Relaxed structures from a DFT study of Mg at the Σ11 (113)[1-10] symmetric tilt grain boundary in fcc Rh

They can include metastable forms and reference structures, such as a clean host or a free molecule. Learned potentials proposed many of the starting structures, and made any amorphous part.

A periodic cell (MgRh107), relaxed in r2SCAN:
108
Lattice="11.4019 0 0 0 11.4019 0 0 0 11.4019" pbc="T T T"
Rh 3.816 0 0
Mg 7.601 -0.001 0
Rh 11.385 -0.001 0
Rh 1.9 1.9 0
Rh 5.689 1.911 -0.001
Rh 9.512 1.911 0
Rh 0.011 3.812 0
Rh 3.789 3.813 0
Rh 7.601 3.784 0
Rh 1.9 5.701 0
Rh 5.701 5.701 0
Rh 9.5 5.701 0
Rh 0.011 7.589 0
Rh 3.788 7.589 0
Rh 7.601 7.618 0
Rh 1.899 9.501 0
Rh 5.689 9.491 0
Rh 9.512 9.489 0.001
Rh 1.899 0 1.9
Rh 5.69 0 1.91
Rh 9.512 0 1.911
Rh -0.001 1.901 1.901
Rh 3.801 1.9 1.901
Rh 7.6 1.911 1.911
Rh 1.9 3.8 1.905
Rh 5.7 3.8 1.901
Rh 9.501 3.8 1.901
Rh 0 5.7 1.905
Rh 3.8 5.7 1.905
Rh 7.601 5.701 1.899
Rh 1.9 7.6 1.905
Rh 5.7 7.601 1.901
Rh 9.502 7.601 1.901
Rh -0.001 9.501 1.901
Rh 3.8 9.501 1.901
Rh 7.601 9.49 1.911
Rh 0.011 0 3.812
Rh 3.789 0 3.812
Rh 7.6 0 3.784
Rh 1.9 1.904 3.801
Rh 5.7 1.9 3.8
Rh 9.501 1.9 3.8
Rh 3.802 3.799 3.8
Rh 7.6 3.812 3.812
Rh 11.4 3.798 3.8
Rh 1.9 5.7 3.803
Rh 5.697 5.701 3.801
Rh 9.505 5.7 3.802
Rh 3.802 7.602 3.799
Rh 7.601 7.589 3.812
Rh 11.4 7.602 3.8
Rh 1.9 9.497 3.801
Rh 5.7 9.501 3.8
Rh 9.502 9.501 3.8
Rh 1.9 0 5.701
Rh 5.701 -0.001 5.701
Rh 9.501 0 5.701
Rh 0 1.905 5.701
Rh 3.8 1.904 5.701
Rh 7.6 1.9 5.701
Rh 1.9 3.802 5.701
Rh 5.697 3.801 5.701
Rh 9.505 3.8 5.701
Rh 0.001 5.7 5.701
Rh 3.798 5.701 5.701
Rh 7.601 5.701 5.701
Rh 1.9 7.599 5.701
Rh 5.697 7.601 5.701
Rh 9.505 7.601 5.701
Rh -0.001 9.498 5.701
Rh 3.8 9.497 5.701
Rh 7.601 9.502 5.701
Rh 0.011 0 7.59
Rh 3.788 -0.001 7.59
Rh 7.601 0 7.618
Rh 1.9 1.904 7.601
Rh 5.7 1.9 7.602
Rh 9.501 1.9 7.602
Rh 3.802 3.799 7.603
Rh 7.601 3.813 7.59
Rh 11.4 3.799 7.603
Rh 1.9 5.701 7.599
Rh 5.697 5.701 7.6
Rh 9.505 5.7 7.601
Rh 3.802 7.603 7.602
Rh 7.601 7.589 7.59
Rh 11.4 7.602 7.602
Rh 1.899 9.497 7.601
Rh 5.7 9.501 7.602
Rh 9.502 9.501 7.602
Rh 1.9 -0.001 9.503
Rh 5.689 -0.001 9.491
Rh 9.511 0 9.491
Rh -0.001 1.9 9.501
Rh 3.8 1.901 9.501
Rh 7.6 1.911 9.491
Rh 1.899 3.801 9.498
Rh 5.699 3.8 9.501
Rh 9.502 3.8 9.501
Rh -0.001 5.701 9.498
Rh 3.799 5.701 9.498
Rh 7.601 5.701 9.503
Rh 1.899 7.601 9.498
Rh 5.7 7.601 9.501
Rh 9.502 7.601 9.501
Rh -0.001 9.501 9.501
Rh 3.8 9.5 9.501
Rh 7.601 9.491 9.491

A periodic cell (MgRh108), relaxed in r2SCAN:
109
Lattice="11.4019 0 0 0 11.4019 0 0 0 11.4019" pbc="T T T"
Rh 0.014 0.015 0.014
Rh 3.785 0.016 0.012
Rh 0.013 3.786 0.012
Rh 3.785 3.787 0.013
Rh 7.6 7.602 0
Mg 1.898 1.898 1.899
Rh 4.166 1.9 1.898
Rh 7.6 1.901 1.899
Rh 11.032 1.903 1.899
Rh 5.741 3.857 1.9
Rh 9.458 3.858 1.898
Rh 1.898 4.167 1.899
Rh 3.854 5.743 1.898
Rh 7.6 5.712 1.898
Rh 11.345 5.744 1.9
Rh 1.899 7.602 1.899
Rh 5.71 7.601 1.899
Rh 9.489 7.602 1.899
Rh 3.855 9.459 1.898
Rh 7.599 9.491 1.899
Rh 11.345 9.46 1.9
Rh 1.9 11.033 1.899
Rh 5.741 11.347 1.899
Rh 9.459 11.347 1.898
Rh 0.013 0.015 3.784
Rh 3.784 0.016 3.785
Rh 0.012 3.786 3.786
Rh 3.785 3.788 3.784
Rh 7.6 3.814 3.812
Rh 5.708 5.71 3.808
Rh 9.491 5.711 3.809
Rh 3.812 7.602 3.812
Rh 7.6 7.601 3.797
Rh 11.388 7.602 3.812
Rh 5.708 9.493 3.808
Rh 9.491 9.493 3.809
Rh 7.6 11.39 3.812
Rh 5.742 1.901 3.854
Rh 9.459 1.901 3.856
Rh 1.898 5.743 3.854
Rh 1.898 9.46 3.855
Rh 1.899 1.902 4.167
Rh 3.854 1.9 5.741
Rh 7.6 1.901 5.711
Rh 11.344 1.902 5.741
Rh 5.708 3.811 5.708
Rh 9.491 3.811 5.709
Rh 1.899 3.857 5.741
Rh 3.808 5.71 5.709
Rh 7.6 5.706 5.703
Rh 11.39 5.711 5.71
Rh 1.899 7.601 5.711
Rh 5.703 7.601 5.702
Rh 9.496 7.603 5.703
Rh 3.808 9.493 5.709
Rh 7.6 9.498 5.702
Rh 11.391 9.493 5.708
Rh 1.899 11.347 5.741
Rh 5.708 11.394 5.708
Rh 9.491 11.393 5.709
Rh 7.6 0 7.6
Rh 1.899 1.901 7.6
Rh 5.71 1.902 7.6
Rh 9.489 1.9 7.6
Rh 3.812 3.814 7.6
Rh 7.6 3.802 7.6
Rh 11.387 3.814 7.6
Rh 1.899 5.712 7.6
Rh 5.703 5.705 7.6
Rh 9.496 5.705 7.6
Rh -0.001 7.603 7.6
Rh 3.798 7.601 7.6
Rh 7.6 7.602 7.6
Rh 1.899 9.491 7.6
Rh 5.703 9.498 7.599
Rh 9.497 9.499 7.599
Rh 3.812 11.39 7.6
Rh 11.388 11.39 7.6
Rh 3.856 1.9 9.458
Rh 7.599 1.901 9.488
Rh 11.345 1.902 9.458
Rh 5.709 3.811 9.491
Rh 9.492 3.81 9.491
Rh 1.898 3.857 9.459
Rh 3.809 5.711 9.491
Rh 7.6 5.706 9.497
Rh 11.391 5.711 9.491
Rh 1.899 7.602 9.489
Rh 5.704 7.601 9.496
Rh 9.497 7.603 9.497
Rh 3.81 9.493 9.49
Rh 7.6 9.498 9.497
Rh 11.391 9.493 9.491
Rh 1.898 11.347 9.459
Rh 5.709 11.393 9.491
Rh 9.491 11.393 9.492
Rh 1.899 1.901 11.032
Rh 5.741 1.901 11.344
Rh 9.458 1.901 11.345
Rh 1.9 5.743 11.346
Rh 1.9 9.46 11.344
Rh 7.6 3.814 11.387
Rh 5.709 5.71 11.39
Rh 9.491 5.711 11.391
Rh 3.812 7.602 11.388
Rh 11.388 7.602 11.388
Rh 5.708 9.493 11.39
Rh 9.491 9.494 11.391
Rh 7.6 11.39 11.388

A periodic cell (MgRh167), relaxed in r2SCAN with the first 21 atoms held:
168
Lattice="9.4061 4.4566 0 0 8.9132 0 0 0 27.7499" pbc="T T T"
Rh 1.344 3.24 0
Rh 4.031 3.24 0
Rh 6.719 3.24 0
Rh 0 7.696 0
Rh 2.687 7.696 0
Rh 5.375 7.696 0
Rh 8.062 7.696 0
Rh 0 1.211 1.266
Rh 1.344 5.667 1.266
Rh 4.031 5.668 1.266
Rh 6.719 5.668 1.266
Rh 2.687 10.124 1.266
Rh 5.375 10.124 1.266
Rh 8.062 10.124 1.266
Rh 0 1.211 26.484
Rh 1.344 5.667 26.484
Rh 4.031 5.668 26.484
Rh 6.719 5.668 26.484
Rh 2.687 10.124 26.484
Rh 5.375 10.124 26.484
Rh 8.062 10.124 26.484
Rh 2.686 3.65 2.325
Rh 5.373 3.65 2.323
Rh 1.341 8.107 2.325
Rh 4.03 8.107 2.325
Rh 6.717 8.108 2.326
Rh 9.405 8.107 2.323
Rh 8.06 12.564 2.326
Rh 1.343 1.631 3.506
Rh 2.687 6.086 3.506
Rh 5.375 6.086 3.506
Rh 8.062 6.088 3.507
Rh 4.03 10.544 3.505
Rh 6.718 10.544 3.507
Rh 9.404 10.543 3.506
Rh 1.341 4.054 4.644
Rh 4.031 4.054 4.644
Rh 6.719 4.055 4.644
Rh 2.686 8.511 4.643
Rh 5.374 8.511 4.643
Rh 8.06 8.511 4.644
Rh 9.405 12.968 4.643
Rh 2.685 2.03 5.79
Rh 1.342 6.486 5.788
Rh 4.028 6.486 5.788
Rh 6.716 6.487 5.789
Rh 9.404 6.488 5.789
Rh 5.372 10.944 5.789
Rh 8.06 10.944 5.789
Rh 2.686 4.462 6.934
Rh 5.374 4.462 6.934
Rh 8.064 4.464 6.938
Rh 1.343 8.919 6.932
Rh 4.029 8.92 6.932
Rh 6.714 8.92 6.938
Rh 9.404 8.918 6.934
Rh 1.342 2.438 8.082
Rh 4.031 2.438 8.082
Rh 0 6.895 8.075
Rh 2.687 6.895 8.08
Rh 5.373 6.895 8.075
Rh 8.059 6.897 8.081
Rh 6.72 11.354 8.082
Rh 1.34 4.87 9.223
Rh 4.032 4.87 9.223
Rh 6.717 4.87 9.225
Rh 9.396 4.871 9.214
Rh 2.686 9.329 9.225
Rh 5.381 9.328 9.214
Rh 8.061 9.326 9.225
Rh 2.685 2.83 10.378
Rh 5.372 2.842 10.369
Rh 1.346 7.298 10.363
Rh 4.025 7.298 10.363
Rh 6.711 7.293 10.372
Rh 9.405 7.299 10.369
Rh 8.066 11.75 10.371
Rh 1.334 0.817 11.533
Rh 2.686 5.25 11.53
Rh 5.379 5.288 11.536
Rh 8.066 5.28 11.545
Rh 4.037 9.729 11.533
Rh 6.713 9.737 11.545
Rh 9.399 9.745 11.536
Rh 1.343 3.269 12.609
Rh 4.026 3.27 12.609
Rh 6.716 3.26 12.608
Rh 0.011 7.728 12.61
Rh 2.685 7.679 12.605
Rh 5.358 7.728 12.61
Rh 8.059 7.717 12.608
Rh 1.329 5.678 13.873
Rh 4.038 5.679 13.873
Rh 6.7 5.686 13.873
Rh 9.36 5.701 13.873
Mg 2.684 10.081 13.874
Rh 8.073 10.142 13.874
Rh 5.413 10.157 13.874
Rh 1.342 3.269 15.14
Rh 4.025 3.269 15.14
Rh 6.716 3.26 15.142
Rh 0.01 7.728 15.14
Rh 2.684 7.678 15.145
Rh 5.358 7.728 15.14
Rh 8.058 7.717 15.142
Rh 1.334 0.817 16.216
Rh 2.686 5.251 16.218
Rh 5.379 5.289 16.212
Rh 8.066 5.282 16.204
Rh 4.038 9.73 16.215
Rh 6.713 9.738 16.204
Rh 9.399 9.746 16.212
Rh 2.685 2.83 17.371
Rh 5.372 2.842 17.379
Rh 1.346 7.298 17.386
Rh 4.025 7.297 17.385
Rh 6.711 7.293 17.377
Rh 9.405 7.299 17.38
Rh 8.066 11.75 17.377
Rh 1.34 4.868 18.527
Rh 4.031 4.868 18.527
Rh 6.717 4.869 18.525
Rh 9.396 4.87 18.536
Rh 2.685 9.327 18.525
Rh 5.381 9.326 18.535
Rh 8.061 9.325 18.524
Rh 1.342 2.438 19.667
Rh 4.031 2.438 19.667
Rh 0 6.895 19.674
Rh 2.686 6.895 19.669
Rh 5.373 6.895 19.674
Rh 8.059 6.897 19.668
Rh 6.719 11.354 19.668
Rh 2.686 4.462 20.815
Rh 5.374 4.462 20.816
Rh 8.063 4.463 20.811
Rh 1.343 8.919 20.817
Rh 4.028 8.919 20.817
Rh 6.714 8.92 20.811
Rh 9.404 8.918 20.815
Rh 2.685 2.029 21.96
Rh 1.342 6.485 21.962
Rh 4.028 6.485 21.962
Rh 6.716 6.486 21.961
Rh 9.404 6.487 21.961
Rh 5.372 10.943 21.961
Rh 8.06 10.943 21.961
Rh 1.341 4.055 23.105
Rh 4.03 4.055 23.105
Rh 6.718 4.056 23.105
Rh 2.686 8.512 23.106
Rh 5.373 8.512 23.106
Rh 8.059 8.512 23.105
Rh 9.404 12.969 23.106
Rh 1.342 1.631 24.244
Rh 2.686 6.086 24.244
Rh 5.374 6.086 24.244
Rh 8.061 6.088 24.243
Rh 4.03 10.543 24.245
Rh 6.717 10.544 24.243
Rh 9.404 10.543 24.244
Rh 2.686 3.649 25.426
Rh 5.372 3.649 25.427
Rh 1.341 8.106 25.426
Rh 4.029 8.106 25.426
Rh 6.717 8.106 25.425
Rh 9.405 8.105 25.427
Rh 8.06 12.563 25.425

A periodic cell (MgRh167), relaxed in r2SCAN with the first 21 atoms held:
168
Lattice="9.4061 4.4566 0 0 8.9132 0 0 0 27.7499" pbc="T T T"
Rh 1.344 3.24 0
Rh 4.031 3.24 0
Rh 6.719 3.24 0
Rh 0 7.696 0
Rh 2.687 7.696 0
Rh 5.375 7.696 0
Rh 8.062 7.696 0
Rh 0 1.211 1.266
Rh 1.344 5.667 1.266
Rh 4.031 5.668 1.266
Rh 6.719 5.668 1.266
Rh 2.687 10.124 1.266
Rh 5.375 10.124 1.266
Rh 8.062 10.124 1.266
Rh 0 1.211 26.484
Rh 1.344 5.667 26.484
Rh 4.031 5.668 26.484
Rh 6.719 5.668 26.484
Rh 2.687 10.124 26.484
Rh 5.375 10.124 26.484
Rh 8.062 10.124 26.484
Rh 2.686 3.651 2.325
Rh 5.373 3.652 2.326
Rh 1.342 8.106 2.325
Rh 4.03 8.107 2.325
Rh 6.717 8.108 2.327
Rh 9.404 8.108 2.325
Rh 8.06 12.563 2.325
Rh 1.343 1.631 3.505
Rh 2.687 6.087 3.506
Rh 5.376 6.088 3.508
Rh 8.061 6.088 3.506
Rh 4.031 10.544 3.505
Rh 6.716 10.545 3.508
Rh 9.405 10.544 3.507
Rh 1.342 4.055 4.646
Rh 4.029 4.056 4.644
Rh 6.717 4.055 4.644
Rh 2.686 8.511 4.643
Rh 5.373 8.511 4.643
Rh 8.061 8.513 4.643
Rh 9.405 12.968 4.643
Rh -0.001 2.031 5.787
Rh 2.683 2.031 5.787
Rh 1.341 6.487 5.79
Rh 4.029 6.487 5.788
Rh 6.719 6.488 5.795
Rh 5.369 10.945 5.794
Rh 8.06 10.944 5.788
Rh 2.684 4.464 6.938
Rh 5.374 4.465 6.935
Rh 8.064 4.463 6.931
Rh 1.342 8.921 6.937
Rh 4.026 8.92 6.931
Rh 6.715 8.922 6.934
Rh 9.405 8.92 6.938
Rh 1.343 2.443 8.088
Rh 4.039 2.438 8.068
Rh 2.687 6.894 8.08
Rh 5.372 6.895 8.078
Rh 8.052 6.895 8.067
Rh 6.719 11.352 8.078
Rh 9.404 11.351 8.08
Rh 0.002 0.421 9.226
Rh 1.342 4.873 9.248
Rh 4.029 4.873 9.229
Rh 6.72 4.869 9.229
Rh 2.681 9.334 9.226
Rh 5.37 9.325 9.23
Rh 8.061 9.33 9.228
Rh 2.689 2.84 10.352
Rh 5.371 2.843 10.36
Rh 1.342 7.283 10.368
Rh 4.03 7.312 10.356
Rh 6.717 7.299 10.361
Rh 9.399 7.297 10.352
Rh 8.058 11.768 10.356
Rh 1.341 0.804 11.546
Rh 2.697 5.289 11.543
Rh 5.374 5.278 11.547
Rh 8.077 5.292 11.547
Rh 4.012 9.748 11.547
Rh 6.716 9.735 11.547
Rh 9.391 9.746 11.543
Mg 1.34 3.26 12.647
Rh 4.059 3.25 12.603
Rh 6.732 3.262 12.605
Rh 2.689 7.716 12.614
Rh 5.354 7.719 12.605
Rh 8.028 7.707 12.602
Rh 9.398 12.173 12.614
Rh 1.339 5.714 13.895
Rh 4.019 5.667 13.865
Rh 6.712 5.681 13.877
Rh 9.382 5.679 13.881
Rh 2.702 10.137 13.88
Rh 5.372 10.138 13.876
Rh 8.065 10.124 13.865
Rh 4.022 3.256 15.137
Rh 6.718 3.252 15.14
Rh 5.367 7.708 15.141
Rh 8.063 7.712 15.137
Rh 1.339 3.269 15.18
Rh 2.69 7.712 15.15
Rh 9.395 12.168 15.15
Rh 1.341 0.825 16.184
Rh 2.684 5.276 16.202
Rh 5.373 5.274 16.199
Rh 8.06 5.275 16.205
Rh 4.029 9.731 16.205
Rh 6.716 9.73 16.198
Rh 9.405 9.732 16.202
Rh 2.692 2.832 17.398
Rh 5.374 2.839 17.38
Rh 1.341 7.294 17.386
Rh 4.031 7.294 17.387
Rh 6.713 7.295 17.38
Rh 9.395 7.289 17.399
Rh 8.056 11.75 17.388
Rh 1.341 4.868 18.524
Rh 4.03 4.869 18.523
Rh 6.715 4.87 18.524
Rh 9.404 4.865 18.523
Rh 2.684 9.322 18.523
Rh 5.373 9.326 18.525
Rh 8.058 9.326 18.523
Rh 1.342 2.436 19.67
Rh 4.029 2.438 19.665
Rh 2.686 6.894 19.668
Rh 5.374 6.894 19.669
Rh 8.061 6.895 19.665
Rh 6.716 11.351 19.669
Rh 9.404 11.351 19.668
Rh 2.685 4.462 20.815
Rh 5.372 4.462 20.815
Rh 8.059 4.462 20.814
Rh 1.341 8.917 20.815
Rh 4.03 8.918 20.814
Rh 6.716 8.918 20.815
Rh 9.404 8.919 20.815
Rh 2.685 2.029 21.961
Rh 1.341 6.485 21.96
Rh 4.028 6.485 21.961
Rh 6.716 6.486 21.96
Rh 9.403 6.485 21.96
Rh 5.371 10.943 21.96
Rh 8.059 10.941 21.961
Rh 1.342 4.055 23.105
Rh 4.029 4.055 23.105
Rh 6.717 4.055 23.104
Rh 2.685 8.511 23.105
Rh 5.372 8.511 23.104
Rh 8.06 8.511 23.105
Rh 9.404 12.968 23.105
Rh 1.342 1.63 24.243
Rh 2.685 6.086 24.244
Rh 5.372 6.086 24.246
Rh 8.06 6.086 24.244
Rh 4.03 10.543 24.244
Rh 6.718 10.542 24.246
Rh 9.405 10.543 24.244
Rh 2.685 3.649 25.425
Rh 5.373 3.649 25.425
Rh 1.341 8.106 25.425
Rh 4.029 8.106 25.424
Rh 6.716 8.105 25.425
Rh 9.403 8.106 25.425
Rh 8.06 12.562 25.425

A periodic cell (MgRh167), relaxed in r2SCAN with the first 21 atoms held:
168
Lattice="9.4061 4.4566 0 0 8.9132 0 0 0 27.7499" pbc="T T T"
Rh 1.344 3.24 0
Rh 4.031 3.24 0
Rh 6.719 3.24 0
Rh 0 7.696 0
Rh 2.687 7.696 0
Rh 5.375 7.696 0
Rh 8.062 7.696 0
Rh 0 1.211 1.266
Rh 1.344 5.667 1.266
Rh 4.031 5.668 1.266
Rh 6.719 5.668 1.266
Rh 2.687 10.124 1.266
Rh 5.375 10.124 1.266
Rh 8.062 10.124 1.266
Rh 0 1.211 26.484
Rh 1.344 5.667 26.484
Rh 4.031 5.668 26.484
Rh 6.719 5.668 26.484
Rh 2.687 10.124 26.484
Rh 5.375 10.124 26.484
Rh 8.062 10.124 26.484
Rh 2.686 3.65 2.325
Rh 5.373 3.651 2.324
Rh 1.343 8.106 2.324
Rh 4.029 8.106 2.324
Rh 6.717 8.107 2.324
Rh 9.405 8.108 2.324
Rh 8.061 12.563 2.324
Rh 1.344 1.63 3.504
Rh 2.688 6.086 3.507
Rh 5.376 6.085 3.507
Rh 8.066 6.087 3.51
Rh 4.03 10.543 3.504
Rh 6.714 10.544 3.51
Rh 9.405 10.542 3.507
Rh 1.343 4.053 4.647
Rh 4.03 4.053 4.647
Rh 6.72 4.055 4.644
Rh 0.002 8.51 4.641
Rh 2.687 8.51 4.647
Rh 5.372 8.51 4.641
Rh 8.06 8.512 4.644
Rh 2.686 2.032 5.789
Rh 1.341 6.484 5.79
Rh 4.032 6.484 5.789
Rh 6.717 6.486 5.789
Rh 9.396 6.484 5.777
Rh 5.382 10.941 5.776
Rh 8.062 10.942 5.789
Rh 5.377 4.463 6.939
Rh 8.066 4.46 6.942
Rh 1.347 8.924 6.935
Rh 4.028 8.924 6.936
Rh 6.715 8.916 6.942
Rh 9.404 8.92 6.939
Rh 2.688 4.461 6.953
Rh 1.334 2.435 8.068
Rh 4.042 2.435 8.068
Rh 2.688 6.879 8.078
Rh 5.379 6.909 8.076
Rh 8.065 6.897 8.081
Rh 6.717 11.354 8.081
Rh 9.403 11.366 8.075
Rh 0.014 0.428 9.234
Rh 1.337 4.879 9.225
Rh 4.038 4.879 9.224
Rh 6.719 4.873 9.23
Rh 2.688 9.308 9.227
Rh 5.361 9.341 9.234
Rh 8.062 9.329 9.23
Mg 2.687 2.835 10.356
Rh 5.393 2.838 10.368
Rh 1.342 7.293 10.37
Rh 4.032 7.293 10.37
Rh 6.7 7.295 10.368
Rh 9.387 7.295 10.368
Rh 8.08 11.751 10.369
Rh 0.013 5.255 11.546
Rh 5.363 5.255 11.545
Rh 1.335 0.811 11.563
Rh 2.687 5.281 11.564
Rh 8.063 5.271 11.55
Rh 4.04 9.725 11.564
Rh 6.719 9.727 11.55
Rh 1.337 3.263 12.625
Rh 4.037 3.263 12.624
Rh 6.721 3.251 12.613
Rh 2.687 7.729 12.618
Rh 5.377 7.694 12.618
Rh 8.057 7.707 12.613
Rh 9.403 12.151 12.618
Rh 1.344 5.678 13.88
Rh 4.028 5.677 13.88
Rh 6.711 5.685 13.871
Rh 9.399 5.683 13.879
Rh 2.686 10.136 13.857
Rh 5.378 10.139 13.879
Rh 8.066 10.141 13.87
Rh 6.716 3.251 15.146
Rh 2.686 7.703 15.145
Rh 5.375 7.709 15.147
Rh 8.062 7.708 15.146
Rh 9.403 12.165 15.147
Rh 1.344 3.245 15.155
Rh 4.028 3.244 15.156
Rh 1.342 0.813 16.203
Rh -0.001 5.269 16.206
Rh 2.688 5.271 16.204
Rh 5.376 5.269 16.206
Rh 8.061 5.268 16.202
Rh 4.034 9.726 16.203
Rh 6.721 9.725 16.202
Rh 2.687 2.837 17.381
Rh 5.377 2.831 17.388
Rh 1.343 7.29 17.384
Rh 4.031 7.29 17.384
Rh 6.718 7.288 17.386
Rh 9.403 7.287 17.388
Rh 8.062 11.745 17.386
Rh 0 0.407 18.524
Rh 1.343 4.865 18.525
Rh 4.032 4.865 18.525
Rh 6.719 4.863 18.525
Rh 2.687 9.322 18.523
Rh 5.375 9.321 18.525
Rh 8.062 9.32 18.525
Rh 1.345 2.434 19.666
Rh 4.03 2.434 19.667
Rh 0 6.891 19.67
Rh 2.688 6.892 19.668
Rh 5.375 6.891 19.669
Rh 8.062 6.89 19.671
Rh 6.719 11.347 19.671
Rh 0 4.458 20.815
Rh 2.687 4.459 20.814
Rh 5.374 4.458 20.815
Rh 8.062 4.459 20.815
Rh 1.343 8.916 20.814
Rh 4.031 8.915 20.814
Rh 6.718 8.915 20.815
Rh 2.686 2.026 21.96
Rh 1.342 6.483 21.96
Rh 4.03 6.482 21.96
Rh 6.717 6.483 21.961
Rh 9.404 6.482 21.962
Rh 5.374 10.939 21.962
Rh 8.061 10.939 21.961
Rh 1.343 4.053 23.105
Rh 4.03 4.053 23.105
Rh 6.718 4.053 23.105
Rh -0.001 8.509 23.105
Rh 2.687 8.509 23.104
Rh 5.374 8.509 23.105
Rh 8.062 8.509 23.105
Rh 1.343 1.628 24.244
Rh -0.001 6.085 24.245
Rh 2.687 6.085 24.244
Rh 5.374 6.084 24.245
Rh 8.061 6.085 24.244
Rh 4.03 10.541 24.244
Rh 6.718 10.541 24.244
Rh 2.686 3.648 25.425
Rh 5.373 3.648 25.426
Rh 1.342 8.105 25.425
Rh 4.029 8.105 25.425
Rh 6.717 8.105 25.426
Rh 9.405 8.105 25.425
Rh 8.061 12.561 25.426

A periodic cell (MgRh167), relaxed in r2SCAN with the first 21 atoms held:
168
Lattice="9.4061 4.4566 0 0 8.9132 0 0 0 27.7499" pbc="T T T"
Rh 1.344 3.24 0
Rh 4.031 3.24 0
Rh 6.719 3.24 0
Rh 0 7.696 0
Rh 2.687 7.696 0
Rh 5.375 7.696 0
Rh 8.062 7.696 0
Rh 0 1.211 1.266
Rh 1.344 5.667 1.266
Rh 4.031 5.668 1.266
Rh 6.719 5.668 1.266
Rh 2.687 10.124 1.266
Rh 5.375 10.124 1.266
Rh 8.062 10.124 1.266
Rh 0 1.211 26.484
Rh 1.344 5.667 26.484
Rh 4.031 5.668 26.484
Rh 6.719 5.668 26.484
Rh 2.687 10.124 26.484
Rh 5.375 10.124 26.484
Rh 8.062 10.124 26.484
Rh 2.686 3.65 2.325
Rh 5.374 3.651 2.327
Rh 1.342 8.107 2.324
Rh 4.03 8.107 2.324
Rh 6.716 8.108 2.327
Rh 9.404 8.107 2.325
Rh 8.06 12.563 2.324
Rh 1.343 1.63 3.506
Rh 0 6.086 3.505
Rh 2.686 6.086 3.505
Rh 5.374 6.087 3.505
Rh 8.062 6.088 3.505
Rh 4.03 10.544 3.505
Rh 6.718 10.544 3.505
Rh 1.342 4.054 4.645
Rh 4.03 4.054 4.644
Rh 6.721 4.055 4.647
Rh 0 8.511 4.642
Rh 2.685 8.51 4.642
Rh 5.37 8.512 4.647
Rh 8.061 8.511 4.644
Rh 2.685 2.029 5.791
Rh 1.342 6.486 5.791
Rh 4.027 6.487 5.786
Rh 6.715 6.488 5.788
Rh 9.404 6.486 5.79
Rh 5.374 10.945 5.788
Rh 8.062 10.943 5.786
Rh 2.688 4.461 6.935
Rh 5.372 4.463 6.934
Rh 8.051 4.462 6.922
Rh 1.342 8.921 6.936
Rh 4.039 8.918 6.922
Rh 6.718 8.919 6.934
Rh 9.403 8.918 6.935
Rh 1.343 2.439 8.094
Rh 4.034 2.438 8.082
Rh 0 6.901 8.079
Rh 2.686 6.901 8.079
Rh 5.373 6.891 8.088
Rh 8.059 6.895 8.082
Rh 6.719 11.348 8.087
Rh 1.342 4.864 9.222
Rh 4.033 4.884 9.222
Rh 6.72 4.873 9.228
Rh 9.399 4.872 9.211
Rh 2.691 9.328 9.212
Rh 5.37 9.33 9.228
Rh 8.057 9.341 9.221
Rh 2.695 2.847 10.359
Rh 5.374 2.841 10.369
Rh 1.342 7.287 10.368
Rh 4.014 7.309 10.373
Rh 6.716 7.298 10.368
Rh 9.394 7.303 10.36
Rh 8.075 11.766 10.373
Rh 2.689 5.274 11.548
Rh 9.402 9.731 11.548
Mg 1.342 0.831 11.55
Rh 5.354 5.275 11.553
Rh 8.044 5.27 11.551
Rh 4.046 9.727 11.552
Rh 6.737 9.731 11.553
Rh 4.015 3.239 12.605
Rh 1.341 3.276 12.61
Rh 6.715 3.255 12.61
Rh 2.692 7.701 12.616
Rh 5.374 7.712 12.61
Rh 8.073 7.696 12.605
Rh 9.396 12.158 12.616
Rh 1.34 5.693 13.881
Rh 4.027 5.668 13.891
Rh 6.72 5.681 13.878
Rh 9.397 5.692 13.905
Rh 2.688 10.148 13.905
Rh 5.366 10.137 13.877
Rh 8.059 10.124 13.891
Rh 1.34 3.243 15.142
Rh 4.032 3.262 15.14
Rh 6.717 3.255 15.141
Rh 2.684 7.719 15.139
Rh 5.369 7.711 15.141
Rh 8.055 7.718 15.141
Rh 9.402 12.175 15.139
Rh 1.342 0.819 16.205
Rh 0 5.275 16.202
Rh 2.684 5.275 16.202
Rh 5.373 5.273 16.204
Rh 8.055 5.274 16.216
Rh 4.035 9.73 16.216
Rh 6.718 9.73 16.204
Rh 2.686 2.837 17.386
Rh 5.375 2.839 17.385
Rh 1.341 7.291 17.385
Rh 4.028 7.292 17.385
Rh 6.714 7.295 17.384
Rh 9.403 7.293 17.387
Rh 8.061 11.748 17.385
Rh 1.342 4.869 18.524
Rh 4.029 4.869 18.525
Rh 6.719 4.87 18.521
Rh 9.405 4.868 18.527
Rh 2.685 9.324 18.527
Rh 5.371 9.326 18.521
Rh 8.061 9.326 18.525
Rh 1.343 2.438 19.668
Rh 4.03 2.438 19.669
Rh -0.001 6.895 19.67
Rh 2.686 6.895 19.67
Rh 5.374 6.895 19.669
Rh 8.061 6.895 19.669
Rh 6.717 11.352 19.669
Rh 2.687 4.462 20.815
Rh 5.373 4.462 20.814
Rh 8.06 4.462 20.816
Rh 1.342 8.918 20.817
Rh 4.03 8.918 20.816
Rh 6.716 8.919 20.814
Rh 9.403 8.918 20.815
Rh 2.685 2.029 21.96
Rh 1.341 6.485 21.961
Rh 4.029 6.485 21.96
Rh 6.716 6.486 21.96
Rh 9.403 6.485 21.96
Rh 5.372 10.942 21.96
Rh 8.059 10.942 21.96
Rh 1.342 4.055 23.106
Rh 4.029 4.054 23.106
Rh 6.716 4.055 23.104
Rh 2.686 8.511 23.106
Rh 5.373 8.512 23.105
Rh 8.062 8.511 23.106
Rh 9.404 12.968 23.106
Rh 1.342 1.63 24.244
Rh 2.686 6.086 24.245
Rh 5.373 6.087 24.244
Rh 8.061 6.086 24.244
Rh 4.03 10.542 24.245
Rh 6.718 10.543 24.244
Rh 9.405 10.543 24.245
Rh 2.686 3.649 25.425
Rh 5.373 3.649 25.425
Rh 1.341 8.106 25.425
Rh 4.029 8.106 25.426
Rh 6.716 8.106 25.425
Rh 9.403 8.105 25.425
Rh 8.06 12.562 25.425
